Relaxed surfaces of Pd4Ge (P-1)

Miller indices refer to the conventional cell with roughly a = 5.3 Å, b = 5.3 Å, c = 6.6 Å, alpha = 66.8°, beta = 78.0°, gamma = 62.9°. A slab's termination, or an adsorbate's site, needn't be the most stable one. Unless it was free, the lattice is the bulk crystal's, which may come from another functional.

A (1-11) slab (10 Ge and 40 Pd atoms), relaxed in r2SCAN:
50
Lattice="7.5268 0 0 2.6358 8.6293 0 0 0 23.9024" pbc="T T F"
Pd 3.036 7.356 7.201
Pd 4.266 1.747 7.346
Pd 1.655 2.9 7.25
Pd 5.837 6.828 7.33
Ge 7.999 8.086 7.283
Pd 6.231 3.909 7.422
Ge 2.034 0.512 7.489
Pd 7.003 1.302 7.503
Pd 8.447 5.599 7.529
Pd 3.639 4.735 7.651
Pd 3.63 0.02 9.423
Pd 7.911 3.508 9.532
Pd 9.071 7.703 9.478
Ge 5.182 4.258 9.582
Pd 3.107 2.837 9.679
Pd 4.192 6.662 9.657
Pd 1.005 0.866 9.778
Ge 2.053 5.266 9.756
Pd 6.907 6.019 9.814
Pd 5.753 1.793 9.878
Ge 2.558 0.384 11.706
Pd 7.746 8.261 11.745
Pd 6.323 3.891 11.766
Pd 3.491 4.812 11.757
Pd 2.995 7.766 11.942
Pd 1.41 2.692 11.961
Pd 8.44 5.646 12.146
Pd 5.609 6.566 12.137
Ge 6.738 1.445 12.196
Pd 4.186 2.197 12.157
Pd 3.543 0.036 14.024
Pd 0.765 0.963 14.124
Pd 5.025 4.438 14.088
Ge 2.352 5.191 14.147
Pd 7.74 3.796 14.245
Pd 8.825 7.621 14.223
Ge 6.749 6.2 14.321
Pd 2.86 2.755 14.425
Pd 4.021 6.949 14.371
Pd 5.666 1.808 14.479
Pd 8.293 5.722 16.251
Pd 2.293 0.527 16.4
Ge 7.262 1.316 16.413
Pd 3.485 4.859 16.373
Pd 5.701 6.549 16.481
Pd 5.03 0.081 16.556
Ge 3.933 2.371 16.62
Pd 6.095 3.63 16.572
Pd 1.369 3.101 16.701
Pd 2.75 7.558 16.652

A (221) slab (10 Ge and 40 Pd atoms), relaxed in r2SCAN:
50
Lattice="5.5022 0 0 -0.3498 12.0342 0 0 0 24.0111" pbc="T T F"
Pd 0.391 9.005 7.412
Pd 0.895 1.975 7.472
Pd 2.902 3.994 7.51
Ge 0.36 4.363 7.5
Pd 4.547 6.431 7.461
Pd 1.804 6.602 7.495
Pd 1.766 11.486 7.457
Pd 4.551 11.498 7.498
Ge 3.46 1.573 7.576
Pd 3.165 9.016 7.874
Pd 4.656 2.953 9.419
Pd 3.286 0.409 9.746
Pd 0.567 5.389 9.692
Ge 2.027 7.637 9.713
Ge 4.303 10.323 9.683
Pd 0.571 0.56 9.795
Pd 3.358 5.495 9.806
Pd 5.002 7.917 9.785
Pd 1.306 10.053 9.764
Pd 1.94 2.984 10.099
Pd 3.103 8.953 11.627
Pd 1.732 6.471 11.937
Pd 4.475 11.364 11.923
Ge 0.814 1.624 12.017
Pd 3.769 1.893 12.018
Pd 0.06 4.013 11.993
Ge 3.015 4.281 11.994
Pd 4.506 6.576 12.088
Pd 1.747 11.469 12.074
Pd 0.376 8.987 12.384
Pd 1.889 2.922 13.912
Pd 0.471 0.411 14.205
Pd 3.258 5.345 14.216
Pd 2.173 7.887 14.247
Pd 3.979 10.023 14.227
Pd 3.262 0.517 14.319
Pd 0.543 5.496 14.265
Ge 4.679 7.617 14.328
Ge 1.452 10.303 14.298
Pd 4.675 2.953 14.593
Pd 0.314 8.924 16.137
Ge 0.369 4.332 16.435
Ge 3.468 1.542 16.511
Pd 0.927 1.912 16.501
Pd 2.934 3.931 16.539
Pd 4.43 6.442 16.513
Pd 1.675 11.338 16.516
Pd 4.434 11.509 16.55
Pd 1.713 6.454 16.554
Pd 3.088 8.935 16.599

A (011) slab (6 Ge and 24 Pd atoms), relaxed in r2SCAN:
30
Lattice="5.2699 0 0 1.0943 6.511 0 0 0 25.789" pbc="T T F"
Ge 0.879 0.325 7.364
Pd 5.514 2.654 7.359
Pd 2.931 1.658 7.528
Pd 2.389 4.42 7.641
Pd 5.111 5.533 7.614
Pd 4.734 0.966 9.547
Pd 4.223 3.683 9.488
Pd 3.213 6.322 9.533
Pd 1.695 2.606 9.76
Ge 1.009 5.025 9.867
Ge 3.417 2.101 11.511
Pd 2.71 4.509 11.691
Pd 4.967 6.171 11.825
Pd 5.441 3.456 11.935
Pd 1.251 0.858 11.964
Pd 4.515 1.63 13.825
Pd 1.418 5.543 13.854
Pd 1.893 2.828 13.964
Pd 4.15 4.49 14.098
Ge 2.348 0.387 14.278
Ge 5.851 3.974 15.922
Pd 5.164 6.393 16.029
Pd 1.031 1.522 16.242
Pd 3.647 2.677 16.256
Pd 2.637 5.316 16.301
Pd 4.471 4.579 18.148
Pd 1.749 3.466 18.175
Pd 2.835 0.83 18.261
Ge 4.887 2.163 18.425
Pd 1.346 6.345 18.43

A (010) slab (6 Ge and 24 Pd atoms), relaxed in r2SCAN:
30
Lattice="5.2699 0 0 -1.3316 6.4143 0 0 0 26.6493" pbc="T T F"
Pd -0.649 5.56 7.554
Ge 1.688 1.384 7.672
Pd 3.668 2.832 7.743
Pd 2.009 6.096 7.811
Pd 0.978 3.566 8.464
Pd -0.068 1.069 9.384
Pd 3.223 4.697 9.779
Pd 2.674 1.931 10.16
Pd 0.544 5.687 10.181
Ge -0.312 3.16 10.657
Ge 2.472 6.365 11.571
Pd 1.676 3.86 11.958
Pd 0.761 1.189 12.072
Pd 4.26 4.809 12.423
Pd 3.445 2.003 12.91
Pd 1.17 5.93 13.739
Pd 0.354 3.123 14.227
Pd 5.185 0.329 14.577
Pd 2.939 4.072 14.691
Ge 2.142 1.568 15.078
Ge -0.343 4.773 15.993
Pd 4.071 2.246 16.468
Pd 1.94 6.001 16.489
Pd 1.392 3.236 16.87
Pd 0.744 0.449 17.265
Pd 3.636 4.367 18.185
Pd 2.606 1.837 18.838
Pd 0.947 5.1 18.906
Ge 4.258 0.134 18.977
Pd -0.007 2.372 19.096

A (20-1) slab (10 Ge and 40 Pd atoms), relaxed in r2SCAN:
50
Lattice="5.2983 0 0 2.2856 13.0381 0 0 0 23.5142" pbc="T T F"
Pd 1.274 0.554 7.233
Pd 4.157 10.878 7.327
Ge 2.992 4.71 7.417
Pd 2.501 7.123 7.45
Pd 6.777 9.763 7.351
Pd 5.144 5.996 7.545
Pd 6.314 12.561 7.517
Pd 3.42 2.269 7.618
Ge 4.62 8.454 7.561
Pd 0.849 3.317 7.66
Ge 2.808 11.957 9.091
Pd 6.195 8.003 9.422
Pd 5.151 1.339 9.505
Pd 4.243 4.106 9.521
Pd 3.254 9.452 9.51
Pd 2.534 0.393 9.638
Pd 1.581 5.287 9.574
Pd 5.916 10.774 9.75
Pd 3.811 6.796 9.839
Ge 1.92 2.798 9.855
Pd 3.754 11.511 11.432
Ge 5.521 6.396 11.526
Pd 3.663 2.375 11.576
Pd 4.85 8.83 11.704
Pd 6.452 12.712 11.725
Pd 5.957 3.932 11.789
Pd 2.262 7.814 11.81
Pd 1.162 1.231 11.938
Ge 6.889 10.248 11.988
Pd 3.358 5.133 12.082
Ge 2.906 0.808 13.659
Pd 3.301 9.848 13.675
Pd 1.195 5.87 13.765
Pd 2.292 3.213 13.876
Pd 5.531 11.357 13.94
Pd 4.973 2.267 14.009
Pd 3.858 7.192 14.004
Pd 2.868 12.538 13.993
Pd 6.214 8.641 14.092
Ge 4.303 4.687 14.423
Pd 3.977 0.289 15.855
Pd 1.406 1.337 15.896
Pd 0.797 4.083 15.997
Ge 2.492 8.19 15.954
Pd 1.967 10.647 15.97
Pd 4.61 9.52 16.064
Ge 4.12 11.934 16.097
Pd 2.954 5.766 16.187
Pd 5.633 6.881 16.163
Pd 3.552 3.052 16.281

A (113) slab (10 Ge and 40 Pd atoms), relaxed in r2SCAN:
50
Lattice="5.5022 0 0 -1.6188 12.7539 0 0 0 23.1023" pbc="T T F"
Pd 0.44 1.338 7.204
Pd 4.291 4.253 7.22
Ge -0.64 6.59 7.218
Pd 1.118 11.591 7.235
Pd 3.202 9.415 7.264
Pd 3.242 1.678 7.428
Pd 1.509 3.885 7.364
Pd 2.31 6.575 7.426
Ge -1.356 11.663 7.394
Pd 0.45 8.774 7.506
Ge 2.067 2.601 9.335
Pd 0.389 5.514 9.27
Pd 4.026 7.682 9.306
Pd 2.852 12.745 9.292
Pd 1.739 0.188 9.365
Pd 5.053 2.73 9.45
Ge 1.54 7.753 9.532
Pd 1.768 10.223 9.476
Pd -0.948 10.411 9.535
Pd 3.118 4.87 9.634
Pd 3.227 1.563 11.395
Ge 3.223 11.412 11.445
Pd 1.293 3.669 11.456
Pd 0.223 8.782 11.465
Pd 2.998 8.936 11.535
Pd 4.529 6.28 11.567
Pd 1.801 6.434 11.638
Pd 0.731 11.547 11.646
Pd 0.416 0.899 11.708
Ge 4.304 3.804 11.658
Pd -1.094 10.346 13.468
Pd 2.972 4.805 13.568
Pd 0.257 4.993 13.626
Ge 0.484 7.463 13.57
Pd 1.904 2.275 13.737
Pd 2.473 12.486 13.652
Pd 4.675 2.471 13.811
Pd 3.5 7.535 13.797
Pd 1.635 9.702 13.833
Ge -0.042 12.615 13.768
Pd 1.575 6.442 15.596
Pd 0.401 0.785 15.674
Ge 3.38 3.553 15.708
Pd -0.286 8.641 15.677
Pd 0.516 11.331 15.739
Pd 4.324 5.801 15.839
Pd 3.203 1.124 15.899
Pd 0.906 3.625 15.867
Ge 2.665 8.627 15.884
Pd 3.235 10.963 15.882
